Relaxed structures from a DFT study of these cases:
- an O vacancy with added H near the interface of SiO2 on the polar faces of GaN
- an O vacancy near the interface of SiO2 on the polar faces of GaN

They can include metastable forms and reference structures, such as a clean host or a free molecule. Learned potentials proposed many of the starting structures, and made any amorphous part.

A periodic cell (Ga79H7N75O72Si33, charge -1), relaxed in r2SCAN:
266
Lattice="11.4786 0 0 -0.4415 11.4701 0 0.483 -0.349 25.1699" pbc="T T T"
N 2.314 8.877 0.424
N 8.471 7.231 0.509
N 4.61 11.145 0.596
N 9.396 4.209 0.69
N 6.265 4.909 0.733
N 3.237 5.762 0.709
N 0.13 6.507 0.713
N 5.425 8.044 0.681
N 1.904 0.49 0.838
N 1.026 3.497 0.84
N 10.724 9.593 0.818
N 7.737 10.387 0.835
N 10.33 1.215 0.895
N 7.215 1.953 0.885
N 4.13 2.751 0.955
Ga 4.086 9.379 1.216
Ga 8.031 5.459 1.27
Ga 1.894 7.091 1.264
Ga 10.269 7.766 1.258
Ga 7.214 8.581 1.329
Ga 1.044 10.119 1.32
Ga 6.775 0.144 1.39
Ga 3.735 0.913 1.351
Ga 8.995 2.459 1.437
Ga 2.78 4.023 1.433
Ga 11.137 4.765 1.365
Ga 5.015 6.231 1.367
Ga 0.579 1.732 1.498
Ga 5.9 3.214 1.52
Ga 9.471 10.918 1.496
N 1.919 7.078 3.237
N 10.271 7.807 3.24
N 4.112 9.347 3.209
N 6.777 0.15 3.343
N 3.7 0.918 3.321
N 11.167 4.751 3.315
N 8.084 5.522 3.251
N 5.012 6.285 3.302
N 7.214 8.567 3.276
N 1.041 10.1 3.274
N 0.604 1.706 3.41
N 8.978 2.464 3.38
N 5.898 3.218 3.428
N 2.789 4.006 3.359
N 9.44 10.876 3.412
Ga 3.239 5.802 3.941
Ga 0.141 6.552 3.904
Ga 8.53 7.287 3.941
Ga 5.436 8.079 3.921
Ga 2.369 8.847 3.93
Ga 1.933 0.407 3.97
Ga 10.313 1.198 4.035
Ga 7.222 1.93 4.019
Ga 4.112 2.707 3.997
Ga 1.022 3.501 4
Ga 9.398 4.263 3.973
Ga 6.341 5.024 3.982
Ga 10.763 9.572 3.957
Ga 7.662 10.345 3.982
Ga 4.567 11.109 3.961
N 1.921 0.41 5.911
N 7.22 1.942 5.949
N 4.118 2.718 5.933
N 1.028 3.488 5.921
N 9.4 4.261 5.917
N 6.339 5.027 5.922
N 3.261 5.798 5.877
N 0.155 6.553 5.865
N 8.536 7.298 5.898
N 5.458 8.079 5.885
N 2.379 8.859 5.883
N 10.773 9.589 5.903
N 7.672 10.35 5.931
N 4.577 11.116 5.914
N 10.32 1.188 5.968
Ga 2.79 4.022 6.539
Ga 11.178 4.761 6.533
Ga 1.935 7.068 6.503
Ga 10.301 7.82 6.543
Ga 6.787 0.156 6.572
Ga 3.678 0.921 6.555
Ga 0.623 1.698 6.593
Ga 8.987 2.466 6.58
Ga 5.897 3.239 6.561
Ga 8.089 5.528 6.605
Ga 5.018 6.299 6.567
Ga 7.22 8.571 6.574
Ga 4.142 9.337 6.572
Ga 1.045 10.112 6.587
Ga 9.45 10.858 6.579
N 1.962 7.074 8.425
N 6.802 0.162 8.517
N 3.677 0.93 8.486
N 0.647 1.7 8.529
N 8.99 2.456 8.508
N 5.902 3.246 8.5
N 2.783 4.042 8.456
N 11.174 4.753 8.459
N 5.037 6.298 8.52
N 10.294 7.826 8.491
N 7.234 8.575 8.534
N 4.163 9.337 8.537
N 1.049 10.118 8.548
N 9.473 10.85 8.527
N 8.077 5.524 8.566
Ga 4.093 2.75 9.049
Ga 0.193 6.547 9.01
Ga 2.368 8.826 9.146
Ga 4.574 11.164 9.115
Ga 10.356 1.199 9.156
Ga 7.219 1.963 9.152
Ga 1.038 3.503 9.183
Ga 9.427 4.234 9.153
Ga 6.302 5.004 9.243
Ga 3.257 5.798 9.157
Ga 8.551 7.303 9.206
Ga 5.495 8.049 9.207
Ga 10.785 9.572 9.214
Ga 7.701 10.364 9.169
Ga 1.939 0.436 9.281
N 4.043 2.784 10.926
N 0.248 6.584 10.874
N 10.347 1.19 11.047
N 7.18 1.968 11.098
N 1.013 3.573 11.101
N 9.413 4.21 11.095
N 3.289 5.825 11.065
N 2.419 8.82 11.098
N 7.741 10.367 11.114
N 4.585 11.182 11.073
N 8.546 7.283 11.187
N 5.52 8.071 11.227
N 2 0.411 11.254
N 6.254 4.978 11.256
N 10.814 9.523 11.258
Ga 4.174 9.383 11.465
Ga 11.187 4.865 11.601
Ga 9.524 10.914 11.639
Ga 6.818 0.176 11.714
Ga 3.758 1.065 11.715
Ga 9.005 2.403 11.701
Ga 5.759 3.127 11.708
Ga 2.771 4.052 11.748
Ga 10.383 7.634 11.68
Ga 8.063 5.451 11.763
Ga 1.939 7.023 11.771
Ga 7.295 8.623 11.889
Ga 1.145 10.093 11.883
Ga 4.942 6.292 11.958
Ga 0.611 1.812 12.221
O 10.673 6.022 13.08
O 4.901 2.005 13.18
H 2.904 4.044 13.269
H 1.74 6.888 13.276
H 10.369 -0.135 13.388
O 8.77 1.848 13.443
O 6.093 11.153 13.414
O 8.198 5.296 13.559
O 7.431 8.891 13.704
O 1.329 9.679 13.653
O 4.761 6.404 13.793
Si 9.631 5.529 14.234
Si 9.562 0.82 14.358
Si 6.929 10.246 14.441
Si 4.934 2.368 14.778
O 6.032 3.584 14.866
O 10.109 4.159 14.936
Si 2.266 9.451 14.929
O 3.391 10.637 14.944
O 3.079 8.049 14.973
O 8.216 11.117 15.003
Si 3.874 6.643 15.121
O 3.489 2.856 15.315
O 2.778 5.431 15.32
O 9.635 6.747 15.311
O 10.489 1.56 15.454
O 5.396 1.122 15.701
O 0.948 3.403 15.696
O 5.891 10.065 15.687
Si 10.857 3.098 15.89
Si 2.458 3.954 15.906
O 7.345 5.777 16.036
Si 4.605 11.021 15.95
Si 6.743 4.254 16.157
O 1.417 9.548 16.293
Si 8.497 6.876 16.434
O 4.739 6.727 16.542
O 8.128 8.45 16.639
O 7.86 3.219 16.694
O 10.395 9.873 16.867
O 5.591 4.38 17.298
O 10.311 3.246 17.437
O 2.603 4.042 17.498
Si 0.395 9.59 17.507
Si 8.915 9.601 17.483
O 4.119 10.796 17.478
O 7.955 10.884 17.701
Si 5.229 5.87 17.85
O 9.082 6.427 17.877
Si 8.787 3.126 18.028
O 0.44 8.171 18.313
O 0.826 10.797 18.523
O 6.563 6.356 18.694
O 8.524 1.748 18.819
Si 2.687 4.819 18.891
O 4.023 5.746 18.918
Si 4.776 -0.181 19.001
Si 7.908 0.266 19.002
O 9.282 9.146 19.003
O 8.339 4.297 19.072
O 1.404 5.781 19.126
Si 8.103 5.906 19.06
O 6.317 0.274 19.151
O 3.889 1.155 19.252
Si 0.942 7.269 19.565
O 2.778 3.629 19.966
O 3.931 10.05 19.993
Si 1.107 -0.178 20.067
O 2.238 7.988 20.214
O 1.583 1.346 20.343
Si 3.048 2.078 20.295
Si 9.345 10.062 20.348
O 8.046 11.019 20.346
O 8.571 6.551 20.461
O 10.595 11.08 20.46
O 11.2 7.09 20.639
Si 2.8 9.334 20.919
O 1.562 10.37 21.04
Si 9.738 7.321 21.285
O 9.434 8.906 21.459
O 3.942 2.183 21.638
O 5.345 0.043 22.324
O 3.224 8.909 22.434
Si 4.834 1.489 22.78
O 9.654 6.745 22.821
O 5.731 8.98 23.395
O 6.059 2.256 23.526
O 4.929 4.485 23.497
O 11.076 4.606 23.526
O 1.112 7.672 23.513
O 9.801 2.243 23.603
O 8.375 4.416 23.617
O 2.34 5.071 23.551
O 1.135 1.203 23.715
O 6.984 6.581 23.65
O 7.803 -0.232 23.783
O 4.292 6.928 23.793
Si 2.295 8.714 23.772
O 8.332 8.653 23.827
Ga 5.613 10.722 23.775
O 9.926 10.668 23.804
O 3.71 1.069 23.939
Ga 0.77 5.917 23.927
Si 8.537 7.068 23.945
O 1.676 10.225 23.855
Si 9.806 3.782 24.038
Ga 6.615 4.016 23.957
Ga 10.872 0.907 24.098
Si 3.79 5.402 24.086
Si 5.748 7.582 24.083
Si 8.461 10.189 24.236
Si 2.33 0.302 24.252
H 7.675 1.568 25.029
H 1.516 3.096 24.986
H 11.152 9.361 24.971
H 4.686 2.423 25.109

A periodic cell (Ga79H7N75O72Si33, net moment 1 μB), relaxed in r2SCAN:
266
Lattice="11.4786 0 0 -0.4415 11.4701 0 0.483 -0.349 25.1699" pbc="T T T"
N 2.315 8.866 0.435
N 8.472 7.22 0.518
N 4.611 11.135 0.605
N 9.397 4.199 0.703
N 6.265 4.899 0.745
N 3.237 5.752 0.72
N 0.13 6.497 0.724
N 5.426 8.033 0.69
N 1.904 0.48 0.85
N 10.725 9.583 0.829
N 7.738 10.376 0.847
N 10.331 1.204 0.907
N 7.215 1.943 0.897
N 1.026 3.487 0.852
N 4.13 2.741 0.967
Ga 4.087 9.369 1.219
Ga 8.031 5.448 1.274
Ga 1.894 7.081 1.267
Ga 10.269 7.755 1.261
Ga 7.214 8.569 1.332
Ga 1.044 10.108 1.323
Ga 6.775 0.133 1.392
Ga 3.735 0.902 1.353
Ga 8.995 2.448 1.442
Ga 2.78 4.014 1.439
Ga 11.137 4.755 1.37
Ga 5.015 6.222 1.372
Ga 0.58 1.722 1.504
Ga 5.9 3.204 1.527
Ga 9.471 10.907 1.501
N 1.919 7.068 3.248
N 10.272 7.798 3.25
N 4.112 9.338 3.219
N 3.7 0.909 3.332
N 11.167 4.741 3.327
N 8.084 5.512 3.262
N 5.012 6.275 3.312
N 7.214 8.557 3.284
N 1.041 10.09 3.284
N 6.777 0.14 3.352
N 0.604 1.697 3.423
N 8.977 2.454 3.392
N 5.897 3.208 3.44
N 2.789 3.996 3.37
N 9.44 10.866 3.423
Ga 3.239 5.793 3.943
Ga 0.142 6.543 3.905
Ga 8.53 7.278 3.942
Ga 5.436 8.07 3.922
Ga 2.37 8.837 3.931
Ga 1.933 0.397 3.97
Ga 10.312 1.188 4.036
Ga 7.221 1.92 4.021
Ga 4.111 2.698 3.999
Ga 1.022 3.492 4.003
Ga 9.397 4.254 3.975
Ga 6.34 5.015 3.983
Ga 10.763 9.562 3.958
Ga 7.662 10.334 3.982
Ga 4.567 11.098 3.961
N 1.922 0.401 5.922
N 4.117 2.71 5.945
N 1.028 3.479 5.933
N 9.399 4.251 5.928
N 6.338 5.019 5.93
N 3.26 5.788 5.887
N 0.155 6.544 5.875
N 8.535 7.289 5.907
N 5.458 8.069 5.893
N 2.379 8.849 5.893
N 10.773 9.58 5.914
N 7.673 10.34 5.94
N 4.577 11.107 5.923
N 10.319 1.179 5.98
N 7.218 1.933 5.959
Ga 2.791 4.015 6.539
Ga 11.177 4.754 6.529
Ga 1.936 7.058 6.503
Ga 10.3 7.81 6.541
Ga 6.787 0.145 6.57
Ga 3.681 0.912 6.552
Ga 0.623 1.689 6.584
Ga 8.984 2.457 6.576
Ga 5.896 3.231 6.558
Ga 8.087 5.52 6.602
Ga 5.018 6.29 6.567
Ga 7.22 8.561 6.573
Ga 4.142 9.327 6.57
Ga 1.046 10.101 6.582
Ga 9.448 10.847 6.576
N 1.964 7.066 8.432
N 6.801 0.151 8.524
N 3.679 0.921 8.496
N 0.645 1.691 8.538
N 8.986 2.444 8.518
N 5.898 3.238 8.506
N 2.78 4.035 8.468
N 11.173 4.745 8.466
N 5.035 6.288 8.528
N 10.295 7.819 8.496
N 7.235 8.566 8.54
N 4.164 9.327 8.544
N 9.472 10.842 8.539
N 8.076 5.515 8.571
N 1.051 10.11 8.56
Ga 0.194 6.544 9.005
Ga 10.347 1.187 9.128
Ga 7.209 1.953 9.146
Ga 4.095 2.744 9.051
Ga 9.422 4.227 9.147
Ga 2.373 8.814 9.145
Ga 4.577 11.15 9.114
Ga 1.947 0.421 9.247
Ga 1.035 3.501 9.152
Ga 6.302 4.997 9.241
Ga 3.258 5.793 9.162
Ga 8.55 7.295 9.206
Ga 5.495 8.039 9.206
Ga 10.785 9.56 9.212
Ga 7.697 10.352 9.167
N 4.041 2.779 10.932
N 0.254 6.569 10.872
N 10.363 1.181 11.052
N 7.178 1.954 11.099
N 0.998 3.545 11.107
N 9.412 4.198 11.094
N 3.281 5.809 11.079
N 2.419 8.819 11.102
N 7.746 10.366 11.12
N 4.574 11.171 11.079
N 8.549 7.276 11.189
N 5.521 8.063 11.232
N 1.989 0.421 11.27
N 6.254 4.969 11.259
N 10.818 9.512 11.267
Ga 4.178 9.369 11.476
Ga 11.17 4.869 11.594
Ga 6.813 0.164 11.721
Ga 3.785 1.063 11.727
Ga 8.982 2.406 11.698
Ga 5.763 3.126 11.715
Ga 10.383 7.616 11.688
Ga 9.522 10.885 11.652
Ga 2.781 4.045 11.758
Ga 8.059 5.449 11.766
Ga 1.938 7.018 11.781
Ga 0.611 1.762 11.878
Ga 7.296 8.612 11.894
Ga 1.143 10.064 11.895
Ga 4.946 6.285 11.965
O 10.668 6.021 13.074
O 4.901 1.995 13.183
H 2.814 3.977 13.282
H 1.724 6.902 13.285
H 10.394 -0.126 13.391
O 8.793 1.835 13.432
O 6.093 11.138 13.417
O 8.203 5.276 13.557
O 7.436 8.882 13.705
O 1.333 9.703 13.666
O 4.765 6.393 13.793
Si 9.632 5.519 14.236
Si 9.554 0.805 14.368
Si 6.922 10.229 14.449
Si 4.947 2.36 14.788
O 6.047 3.573 14.854
O 10.132 4.139 14.903
Si 2.273 9.45 14.942
O 3.088 8.048 14.955
O 3.396 10.638 14.952
O 8.215 11.105 15.001
Si 3.881 6.641 15.126
O 3.501 2.853 15.313
O 2.786 5.426 15.311
O 9.643 6.731 15.312
O 10.54 1.552 15.399
O 5.411 1.113 15.703
O 0.967 3.387 15.658
O 5.889 10.053 15.693
Si 10.877 3.092 15.878
Si 2.47 3.952 15.908
O 7.353 5.771 16.026
Si 4.608 11.016 15.967
Si 6.752 4.249 16.151
O 1.423 9.534 16.3
Si 8.504 6.868 16.438
O 4.745 6.724 16.541
O 8.14 8.443 16.634
O 7.874 3.215 16.68
O 10.404 9.863 16.871
O 5.592 4.372 17.28
O 10.322 3.223 17.414
O 2.589 4.04 17.497
Si 0.403 9.579 17.52
Si 8.926 9.588 17.491
O 4.119 10.791 17.488
O 7.964 10.872 17.698
Si 5.235 5.86 17.849
O 9.09 6.417 17.876
Si 8.796 3.114 18.02
O 0.447 8.159 18.32
O 0.834 10.788 18.529
O 6.573 6.338 18.688
O 8.534 1.735 18.804
Si 2.688 4.811 18.897
O 4.027 5.733 18.911
Si 4.783 -0.19 19.016
Si 7.916 0.254 19
O 9.289 9.133 19.009
O 6.326 0.265 19.148
O 8.355 4.284 19.061
O 1.407 5.773 19.135
Si 8.113 5.893 19.061
O 3.897 1.145 19.266
Si 0.948 7.261 19.576
O 2.786 3.617 19.963
O 3.942 10.038 20.001
Si 1.115 -0.188 20.076
O 2.245 7.979 20.221
O 1.586 1.338 20.349
Si 3.052 2.068 20.307
O 8.055 11.011 20.344
Si 9.351 10.05 20.355
O 8.579 6.536 20.462
O 10.603 11.064 20.466
O 11.205 7.083 20.648
Si 2.808 9.324 20.928
O 1.573 10.363 21.047
Si 9.741 7.31 21.292
O 9.429 8.894 21.465
O 3.939 2.18 21.653
O 5.346 0.038 22.329
O 3.227 8.9 22.444
Si 4.833 1.483 22.791
O 9.655 6.732 22.827
O 5.732 8.97 23.404
O 6.058 2.246 23.542
O 4.93 4.476 23.508
O 11.078 4.593 23.54
O 1.112 7.662 23.524
O 9.795 2.231 23.619
O 8.376 4.411 23.633
O 2.339 5.058 23.562
O 1.135 1.195 23.729
O 6.983 6.569 23.659
O 7.804 -0.242 23.796
O 4.29 6.919 23.804
O 8.332 8.641 23.839
Si 2.295 8.704 23.779
Ga 5.614 10.713 23.776
O 9.928 10.655 23.817
Ga 0.77 5.906 23.933
O 1.675 10.214 23.867
O 3.712 1.056 23.952
Si 9.807 3.771 24.048
Ga 6.616 4.007 23.963
Si 8.537 7.054 23.95
Ga 10.872 0.896 24.104
Si 3.79 5.392 24.093
Si 5.747 7.571 24.089
Si 8.462 10.177 24.245
Si 2.33 0.291 24.261
H 7.674 1.56 25.041
H 1.516 3.086 24.998
H 11.151 9.352 24.982
H 4.689 2.414 25.121

A periodic cell (Ga79H7N75O72Si33, charge -1), relaxed in r2SCAN:
266
Lattice="11.4786 0 0 -0.4415 11.4701 0 0.483 -0.349 25.1699" pbc="T T T"
N 2.315 8.888 0.432
N 8.473 7.242 0.513
N 4.611 11.158 0.602
N 9.397 4.221 0.698
N 6.266 4.921 0.74
N 3.238 5.774 0.718
N 0.13 6.518 0.722
N 5.427 8.056 0.688
N 1.906 0.501 0.845
N 1.027 3.509 0.848
N 10.726 9.605 0.823
N 7.739 10.398 0.838
N 10.332 1.226 0.9
N 7.217 1.965 0.89
N 4.132 2.763 0.962
Ga 4.087 9.391 1.222
Ga 8.032 5.471 1.275
Ga 1.894 7.103 1.271
Ga 10.27 7.778 1.264
Ga 7.216 8.592 1.334
Ga 1.045 10.13 1.326
Ga 6.777 0.155 1.393
Ga 3.737 0.925 1.357
Ga 8.997 2.47 1.441
Ga 2.782 4.035 1.44
Ga 11.138 4.778 1.372
Ga 5.017 6.244 1.373
Ga 0.581 1.744 1.504
Ga 5.902 3.227 1.527
Ga 9.472 10.929 1.499
N 1.92 7.093 3.245
N 10.273 7.823 3.246
N 4.114 9.361 3.216
N 6.781 0.164 3.347
N 3.703 0.932 3.328
N 11.169 4.767 3.324
N 8.087 5.537 3.258
N 5.014 6.3 3.309
N 7.217 8.581 3.28
N 1.043 10.115 3.28
N 0.607 1.721 3.417
N 8.98 2.479 3.385
N 5.9 3.232 3.435
N 2.792 4.021 3.367
N 9.443 10.89 3.415
Ga 3.242 5.818 3.946
Ga 0.142 6.569 3.912
Ga 8.533 7.304 3.95
Ga 5.44 8.095 3.928
Ga 2.371 8.863 3.937
Ga 1.935 0.421 3.975
Ga 10.315 1.212 4.038
Ga 7.225 1.943 4.023
Ga 4.114 2.722 4.001
Ga 1.024 3.516 4.005
Ga 9.399 4.277 3.979
Ga 6.344 5.04 3.987
Ga 10.765 9.588 3.964
Ga 7.666 10.359 3.987
Ga 4.571 11.123 3.965
N 1.925 0.425 5.92
N 4.121 2.736 5.939
N 1.03 3.507 5.929
N 9.402 4.277 5.924
N 6.343 5.045 5.927
N 3.264 5.816 5.883
N 0.157 6.575 5.875
N 8.54 7.318 5.907
N 5.464 8.097 5.891
N 2.38 8.877 5.891
N 10.776 9.609 5.909
N 7.679 10.366 5.934
N 4.583 11.133 5.919
N 10.323 1.205 5.971
N 7.223 1.957 5.954
Ga 2.794 4.041 6.54
Ga 11.179 4.783 6.534
Ga 1.938 7.087 6.509
Ga 6.796 0.168 6.58
Ga 3.685 0.937 6.555
Ga 0.623 1.714 6.591
Ga 8.991 2.48 6.585
Ga 5.903 3.256 6.562
Ga 8.092 5.548 6.609
Ga 5.023 6.318 6.572
Ga 10.303 7.845 6.558
Ga 7.226 8.593 6.588
Ga 4.146 9.354 6.575
Ga 1.044 10.127 6.599
Ga 9.453 10.875 6.591
N 1.967 7.095 8.431
N 6.814 0.174 8.521
N 3.687 0.947 8.489
N 0.651 1.718 8.53
N 8.993 2.468 8.514
N 5.905 3.266 8.501
N 2.786 4.064 8.461
N 11.176 4.779 8.462
N 5.042 6.318 8.526
N 10.299 7.863 8.505
N 7.244 8.601 8.546
N 4.168 9.354 8.537
N 9.478 10.878 8.531
N 8.082 5.543 8.569
N 1.047 10.136 8.565
Ga 4.1 2.772 9.048
Ga 0.193 6.582 9.01
Ga 1.037 3.529 9.149
Ga 4.59 11.176 9.113
Ga 1.952 0.447 9.249
Ga 10.353 1.204 9.168
Ga 7.218 1.974 9.151
Ga 9.425 4.247 9.153
Ga 6.308 5.024 9.245
Ga 3.263 5.823 9.161
Ga 8.557 7.325 9.214
Ga 5.504 8.072 9.214
Ga 2.375 8.847 9.153
Ga 7.727 10.389 9.219
Ga 10.768 9.616 9.274
N 4.047 2.808 10.926
N 0.257 6.602 10.876
N 10.39 1.224 11.059
N 7.179 1.974 11.092
N 1.008 3.576 11.085
N 9.413 4.225 11.09
N 3.287 5.837 11.073
N 2.431 8.85 11.103
N 7.781 10.407 11.14
N 4.583 11.2 11.064
N 1.995 0.449 11.247
N 8.558 7.302 11.19
N 5.527 8.087 11.23
N 6.26 4.994 11.256
N 10.807 9.565 11.289
Ga 4.192 9.403 11.483
Ga 11.175 4.895 11.584
Ga 6.837 0.173 11.729
Ga 3.788 1.081 11.707
Ga 8.995 2.418 11.715
Ga 5.774 3.142 11.707
Ga 2.78 4.071 11.746
Ga 10.392 7.677 11.68
Ga 0.616 1.789 11.84
Ga 8.07 5.477 11.765
Ga 1.943 7.049 11.776
Ga 7.316 8.663 11.887
Ga 1.13 10.092 11.886
Ga 4.953 6.312 11.96
Ga 9.553 10.983 12.019
O 10.686 6.008 13.079
O 4.891 1.988 13.168
H 2.815 3.995 13.269
H 1.738 6.913 13.28
H 0.67 1.86 13.376
O 8.735 1.879 13.444
O 6.035 11.085 13.399
O 8.205 5.287 13.555
O 7.396 8.848 13.713
O 1.339 9.691 13.653
O 4.743 6.381 13.791
Si 9.568 0.688 14.172
Si 9.647 5.485 14.224
Si 6.906 10.214 14.441
Si 4.932 2.348 14.77
O 6.023 3.571 14.833
O 10.129 4.088 14.862
Si 2.265 9.439 14.933
O 3.383 10.628 14.947
O 3.073 8.032 14.976
O 8.177 11.103 14.985
Si 3.859 6.619 15.123
O 10.533 1.459 15.274
O 3.487 2.836 15.3
O 2.76 5.405 15.308
O 9.659 6.68 15.323
O 0.948 3.332 15.637
O 5.397 1.106 15.693
O 5.873 10.038 15.695
Si 10.853 2.976 15.787
Si 2.435 3.92 15.884
O 7.342 5.749 16.028
Si 4.599 11.007 15.953
Si 6.738 4.226 16.131
O 1.412 9.527 16.293
Si 8.503 6.84 16.423
O 4.729 6.691 16.541
O 8.135 8.415 16.61
O 7.848 3.183 16.655
O 10.391 9.851 16.861
O 10.305 3.111 17.339
O 5.58 4.338 17.268
O 2.558 4.014 17.478
Si 0.388 9.575 17.506
Si 8.907 9.57 17.461
O 4.097 10.788 17.476
O 7.931 10.838 17.685
Si 5.225 5.821 17.84
O 9.082 6.409 17.872
Si 8.794 3.061 17.969
O 0.44 8.162 18.322
O 0.818 10.787 18.517
O 6.564 6.284 18.692
O 8.508 1.704 18.788
Si 2.665 4.787 18.872
O 4.014 5.694 18.902
Si 4.76 -0.201 19.001
Si 7.892 0.226 18.982
O 8.387 4.246 19.02
Si 8.114 5.849 19.044
O 9.27 9.112 18.984
O 6.302 0.245 19.147
O 1.393 5.762 19.113
O 3.877 1.135 19.262
Si 0.939 7.248 19.565
O 2.745 3.598 19.949
O 3.915 10.03 19.991
Si 1.092 -0.208 20.066
O 2.24 7.95 20.222
Si 3.03 2.056 20.3
Si 9.329 10.026 20.328
O 8.031 10.985 20.328
O 1.572 1.312 20.362
O 8.578 6.485 20.454
O 10.579 11.044 20.451
O 11.198 7.066 20.64
Si 2.788 9.307 20.918
O 1.538 10.326 21.034
Si 9.728 7.286 21.274
O 9.406 8.868 21.438
O 3.928 2.186 21.64
O 5.338 0.051 22.329
O 3.22 8.902 22.436
Si 4.829 1.499 22.78
O 9.646 6.736 22.821
O 5.732 8.991 23.404
O 6.056 2.267 23.523
O 4.927 4.495 23.506
O 11.078 4.613 23.536
O 1.105 7.685 23.526
O 9.8 2.252 23.612
O 8.373 4.422 23.626
O 2.339 5.084 23.56
O 1.137 1.213 23.722
O 6.983 6.592 23.658
O 7.804 -0.223 23.787
O 4.292 6.939 23.803
Si 2.294 8.722 23.777
O 8.339 8.662 23.828
Ga 5.613 10.734 23.778
O 9.927 10.678 23.806
O 3.711 1.084 23.948
Ga 0.768 5.928 23.934
Si 8.538 7.077 23.947
O 1.687 10.238 23.856
Si 9.806 3.791 24.045
Ga 6.613 4.024 23.961
Ga 10.874 0.916 24.101
Si 3.789 5.413 24.095
Si 5.748 7.593 24.09
Si 8.463 10.198 24.238
Si 2.333 0.314 24.259
H 7.677 1.581 25.034
H 1.517 3.109 24.995
H 11.154 9.371 24.975
H 4.687 2.434 25.116
